Relaxed crystal structures

Pb2HgO2F2 (C2/m), relaxed in r2SCAN+rVV10:
{"group": "C2/m", "cell": {"a": 11.886, "b": 3.593, "c": 7.007, "beta": 120.58}, "sites": [["Pb", "4i", 0.1672, 0, 0.7256], ["Hg", "2a", 0, 0, 0], ["O", "4i", 0.1859, 0, 0.0684], ["F", "4i", 0.4826, 0, 0.2852]]}

PbIF (P4/nmm), relaxed in HSE06+D3:
{"group": "P4/nmm", "origin": 1, "cell": {"a": 4.192, "c": 8.629}, "sites": [["Pb", "2c", 0, 0.5, 0.1674], ["F", "2a", 0, 0, 0], ["I", "2c", 0, 0.5, 0.6573]]}

Pb3IF5 (P4/nmm), relaxed in r2SCAN+rVV10:
{"group": "P4/nmm", "origin": 1, "cell": {"a": 4.176, "c": 20.792}, "sites": [["Pb", "2c", 0, 0.5, 0.0707], ["Pb", "2c", 0, 0.5, 0.788], ["Pb", "2c", 0, 0.5, 0.3524], ["F", "2a", 0, 0, 0], ["F", "4f", 0, 0, 0.1413], ["F", "4f", 0, 0, 0.282], ["I", "2c", 0, 0.5, 0.5719]]}

Pb3IBrF4 (I4mm), relaxed in r2SCAN+rVV10:
{"group": "I4mm", "cell": {"a": 4.174, "c": 22.387}, "sites": [["Pb", "2a", 0, 0, 0.5], ["Pb", "2a", 0, 0, 0.1308], ["Pb", "2a", 0, 0, 0.8697], ["F", "4b", 0, 0.5, 0.0666], ["F", "4b", 0, 0.5, 0.9364], ["I", "2a", 0, 0, 0.7014], ["Br", "2a", 0, 0, 0.3177]]}

Pb5Bi2O4F8 (I4/mmm), relaxed in r2SCAN+rVV10:
{"group": "I4/mmm", "cell": {"a": 4.039, "c": 39.344}, "sites": [["Pb", "2a", 0, 0, 0], ["Pb", "4e", 0, 0, 0.4225], ["Bi", "4e", 0, 0, 0.1572], ["Pb", "4e", 0, 0, 0.2824], ["F", "8g", 0, 0.5, 0.0387], ["F", "8g", 0, 0.5, 0.1162], ["O", "8g", 0, 0.5, 0.188]]}

Tl2Pb5F12 (I4/mmm), relaxed in r2SCAN+rVV10:
{"group": "I4/mmm", "cell": {"a": 4.171, "c": 39.326}, "sites": [["Pb", "2a", 0, 0, 0], ["Pb", "4e", 0, 0, 0.4252], ["Pb", "4e", 0, 0, 0.1497], ["Tl", "4e", 0, 0, 0.2774], ["F", "8g", 0, 0.5, 0.0374], ["F", "8g", 0, 0.5, 0.1122], ["F", "8g", 0, 0.5, 0.187]]}

Pb5Bi2O4F8 (P-1), relaxed in r2SCAN+rVV10:
{"group": "P-1", "cell": {"a": 6.998, "b": 6.998, "c": 7.386, "alpha": 96.19, "beta": 107.51, "gamma": 95.19}, "sites": [["Pb", "1a", 0, 0, 0], ["Bi", "2i", 0.5739, 0.3163, 0.1327], ["Pb", "2i", 0.1947, 0.5605, 0.3116], ["Pb", "2i", 0.2916, 0.1266, 0.6474], ["O", "2i", 0.5623, 0.4181, 0.8577], ["O", "2i", 0.6805, 0.8675, 0.0339], ["F", "2i", 0.8507, 0.6038, 0.4092], ["F", "2i", 0.5931, 0.6902, 0.6231], ["F", "2i", 0.9572, 0.0612, 0.6654], ["F", "2i", 0.0405, 0.6615, 0.9095]]}

Sr5La2O4F8 (P-1), no spin, relaxed in r2SCAN+rVV10:
{"group": "P-1", "cell": {"a": 7.174, "b": 6.843, "c": 7.144, "alpha": 99.36, "beta": 99.77, "gamma": 99.79}, "sites": [["Sr", "1a", 0, 0, 0], ["La", "2i", 0.5813, 0.2867, 0.1073], ["Sr", "2i", 0.1518, 0.6013, 0.3006], ["Sr", "2i", 0.3048, 0.147, 0.6183], ["O", "2i", 0.5643, 0.424, 0.8237], ["O", "2i", 0.68, 0.9458, 0.0699], ["F", "2i", 0.8313, 0.554, 0.4097], ["F", "2i", 0.4227, 0.8218, 0.5657], ["F", "2i", 0.9278, 0.0654, 0.6711], ["F", "2i", 0.072, 0.6676, 0.9429]]}

Pb5Bi2O4F8 (Imm2), relaxed in r2SCAN+rVV10:
{"group": "Imm2", "cell": {"a": 4.043, "b": 4.029, "c": 39.656}, "sites": [["Pb", "2a", 0, 0, 0], ["Pb", "2a", 0, 0, 0.5687], ["Bi", "2a", 0, 0, 0.148], ["Bi", "2a", 0, 0, 0.7093], ["Pb", "2a", 0, 0, 0.2885], ["Pb", "2a", 0, 0, 0.8656], ["Pb", "2a", 0, 0, 0.4342], ["O", "2b", 0, 0.5, 0.0276], ["F", "2b", 0, 0.5, 0.528], ["F", "2b", 0, 0.5, 0.1088], ["F", "2b", 0, 0.5, 0.6055], ["O", "2b", 0, 0.5, 0.1793], ["O", "2b", 0, 0.5, 0.678], ["F", "2b", 0, 0.5, 0.2509], ["F", "2b", 0, 0.5, 0.7493], ["F", "2b", 0, 0.5, 0.3288], ["F", "2b", 0, 0.5, 0.8252], ["O", "2b", 0, 0.5, 0.9068], ["F", "2b", 0, 0.5, 0.406]]}
